Relaxed structures: Zn0.375Cd0.625Se/Cd0.25Mg0.75S0.625Se0.375 on InP(001)

Each layer is strained to the substrate's lattice, and an alloy is one quasirandom cell.

A superlattice of the two layers (Cd22Mg17S15Se33Zn9), relaxed in r2SCAN:
96
Lattice="8.3226 0 0 0 8.3226 0 0 0 35.0903" pbc="T T T"
Zn 0.027 0.041 0.764
Cd 4.148 0.026 0.812
Cd 0.038 4.138 0.778
Cd 4.129 4.128 0.773
Se 6.373 0.114 2.23
Se 1.958 0.114 2.282
Se 6.244 4.047 2.344
Se 2.085 4.052 2.42
Cd 6.293 6.28 3.741
Zn 2.041 2.04 3.809
Zn 6.283 2.045 3.769
Cd 2.036 6.29 3.791
Se 4.172 1.953 5.095
Se 8.313 2.077 5.225
Se 4.179 6.339 5.289
Se 8.31 6.233 5.417
Zn 4.173 0.034 6.639
Zn 8.32 0.037 6.652
Cd 4.163 4.092 6.665
Zn 8.315 4.112 6.67
Se 2.085 0.018 7.979
Se 6.245 0.018 7.989
Se 1.959 4.156 8.124
Se 6.36 4.156 8.133
Cd 2.029 2.034 9.669
Cd 6.293 2.034 9.672
Cd 2.03 6.302 9.672
Cd 6.293 6.302 9.676
Se 4.162 2.08 11.188
Se 4.162 6.246 11.233
Se 8.321 1.949 11.338
Se 8.322 6.383 11.385
Cd 4.165 0.027 12.822
Cd 4.174 4.136 12.815
Cd 8.31 4.143 12.792
Zn 8.315 0.036 12.863
Se 1.98 0.108 14.308
Se 6.34 0.105 14.329
Se 2.073 4.053 14.391
Se 6.25 4.064 14.43
Zn 2.051 2.059 15.811
Zn 6.272 2.053 15.836
Cd 2.048 6.266 15.805
Cd 6.275 6.28 15.861
Se 0.018 2.054 17.235
Se 4.145 2.089 17.153
Se 4.14 6.213 17.383
Se 0.025 6.267 17.47
Mg 0.035 4.104 18.786
Mg 4.125 4.094 18.773
Mg 0.093 0.058 18.866
Cd 4.081 0.061 18.862
Se 6.241 4.132 20.201
Se 6.297 0.024 20.287
Se 2.08 4.129 20.313
S 2.021 0.019 20.376
Mg 2.065 6.289 21.738
Mg 2.068 2.023 21.777
Cd 6.259 6.212 21.824
Cd 6.26 2.108 21.877
S 0.094 2.064 23.228
S 4.074 2.118 23.17
S 4.076 6.202 23.156
S 0.09 6.258 23.215
Mg 0.083 4.157 24.499
Mg 4.082 4.157 24.514
Mg 0.015 0.006 24.561
Cd 4.148 0.001 24.586
S 2.075 4.137 25.912
Se 6.25 4.134 25.88
S 2.013 0.027 25.982
S 6.307 0.03 25.952
Mg 2.06 6.226 27.189
Mg 2.067 2.101 27.303
Mg 6.263 6.289 27.262
Mg 6.257 2.037 27.38
S 0.032 2.075 28.705
S 4.132 2.13 28.651
Se 0.03 6.248 28.714
Se 4.133 6.188 28.652
Cd 4.058 0.046 30.133
Mg 0.108 0.064 30.117
Mg 0.032 4.098 30.095
Mg 4.12 4.094 30.124
Se 6.3 0.001 31.511
Se 6.253 4.161 31.531
S 2.011 0.006 31.652
Se 2.058 4.158 31.652
Mg 2.054 2.009 33.054
Cd 6.276 2.067 33.114
Mg 2.051 6.317 33.075
Cd 6.277 6.258 33.134
S 4.089 2.065 34.39
S 0.079 1.965 34.506
S 4.089 6.251 34.453
S 0.077 6.368 34.572
